Relaxed surfaces of Ti6Sn4W3MoO32 (P1)

Miller indices refer to the conventional cell with roughly a = 5.6 Å, b = 4.6 Å, c = 20.2 Å, alpha = 90.0°, beta = 97.0°, gamma = 90.1°. A slab's termination, or an adsorbate's site, needn't be the most stable one. Unless it was free, the lattice is the bulk crystal's, which may come from another functional.

A (001) slab (1 Mo, 32 O, 4 Sn, 6 Ti and 3 W atoms), relaxed in r2SCAN+rVV10 with the first 22 atoms held:
46
Lattice="4.6213 0 0 -0.0121 5.5664 0 0 0 33.0566" pbc="T T F"
O 0.923 0.675 12.434
O 1.376 3.455 12.432
O 3.385 2.124 13.336
O 3.533 4.906 13.334
Ti 4.604 0.993 14.13
Ti 2.31 3.777 14.128
O 1.255 2.1 14.92
O 1.039 4.884 14.921
O 3.556 0.626 15.725
O 3.364 3.41 15.725
Ti 2.308 1.763 16.525
Ti -0.009 4.545 16.527
O 1.06 0.628 17.332
O 1.239 3.411 17.333
O 3.356 2.101 18.138
O 3.56 4.884 18.139
Ti 0.006 0.993 18.922
Ti 2.287 3.776 18.925
O 1.227 2.123 19.722
O 1.069 4.907 19.722
O 3.697 0.674 20.627
O 3.226 3.457 20.627
O 1.322 0.279 7.406
O 0.991 3.063 7.366
O 3.529 1.529 8.329
O 3.396 4.299 8.307
Mo 2.309 0.081 8.738
W 0.077 2.868 8.779
O 1.282 1.711 9.744
O 1.009 4.477 9.73
O 3.194 0.265 10.689
O 3.717 3.059 10.683
Sn 2.339 1.865 11.572
Sn 4.584 4.654 11.568
Sn 2.277 1.867 21.488
Sn 0.019 4.651 21.489
O 1.427 0.264 22.369
O 0.878 3.047 22.367
O 3.332 1.696 23.328
O 3.591 4.48 23.33
W 2.358 0.109 24.306
W 4.578 2.89 24.307
O 1.091 1.52 24.736
O 1.213 4.304 24.737
O 3.314 0.273 25.692
O 3.616 3.053 25.689

A (001) slab (2 Mo, 64 O, 8 Sn, 12 Ti and 6 W atoms), relaxed in r2SCAN+rVV10 with the first 52 atoms held:
92
Lattice="4.6213 0 0 -0.0121 5.5664 0 0 0 53.1688" pbc="T T F"
O 3.556 0.626 15.725
O 3.364 3.41 15.725
Ti 2.308 1.763 16.525
Ti -0.009 4.545 16.527
O 1.06 0.628 17.332
O 1.239 3.411 17.333
O 3.356 2.101 18.138
O 3.56 4.884 18.139
Ti 0.006 0.993 18.922
Ti 2.287 3.776 18.925
O 1.227 2.123 19.722
O 1.069 4.907 19.722
O 3.697 0.674 20.627
O 3.226 3.457 20.627
Sn 2.277 1.867 21.485
Sn 0.019 4.65 21.486
O 1.428 0.263 22.369
O 0.878 3.047 22.368
O 3.334 1.695 23.325
O 3.588 4.477 23.328
W 2.356 0.108 24.303
W 4.578 2.889 24.302
O 1.096 1.525 24.727
O 1.21 4.306 24.732
O 3.323 0.27 25.682
O 3.614 3.049 25.687
O 1.015 0.316 27.482
O 1.313 3.099 27.523
O 3.413 1.559 28.427
O 3.528 4.358 28.448
Mo 2.316 2.911 28.847
W 0.093 0.131 28.892
O 1.026 1.731 29.843
O 1.28 4.532 29.858
O 3.733 0.315 30.797
O 3.193 3.088 30.802
Sn 4.599 1.913 31.677
Sn 2.34 4.689 31.681
O 1.39 0.713 32.544
O 0.925 3.499 32.546
O 3.547 2.164 33.446
O 3.386 4.948 33.448
Ti 2.324 1.034 34.24
Ti 4.606 3.817 34.242
O 1.053 2.141 35.033
O 1.256 4.924 35.033
O 3.377 0.668 35.837
O 3.558 3.45 35.837
Ti 0.004 1.802 36.64
Ti 2.31 4.587 36.637
O 1.253 0.668 37.445
O 1.062 3.452 37.445
O 1.323 0.278 7.405
O 0.991 3.061 7.365
O 3.531 1.526 8.329
O 3.396 4.296 8.307
Mo 2.31 0.08 8.738
W 0.078 2.868 8.779
O 1.283 1.71 9.743
O 1.009 4.476 9.73
O 3.193 0.264 10.689
O 3.718 3.057 10.683
Sn 2.339 1.863 11.571
Sn 4.584 4.653 11.567
O 0.922 0.674 12.433
O 1.378 3.455 12.43
O 3.386 2.124 13.335
O 3.532 4.906 13.334
Ti 4.604 0.992 14.132
Ti 2.31 3.776 14.13
O 1.255 2.101 14.918
O 1.039 4.884 14.918
O 3.574 2.142 38.248
O 3.358 4.925 38.247
Ti 2.301 1.035 39.038
Ti 0.007 3.817 39.036
O 1.081 2.165 39.832
O 1.229 4.947 39.831
O 3.241 0.715 40.736
O 3.698 3.498 40.737
Sn 0.033 1.909 41.599
Sn 2.279 4.692 41.597
O 0.892 0.305 42.477
O 1.428 3.088 42.478
O 3.604 1.738 43.439
O 3.333 4.52 43.436
W 4.591 0.147 44.416
W 2.36 2.933 44.415
O 1.226 1.562 44.846
O 1.093 4.344 44.845
O 3.629 0.312 45.797
O 3.316 3.098 45.8
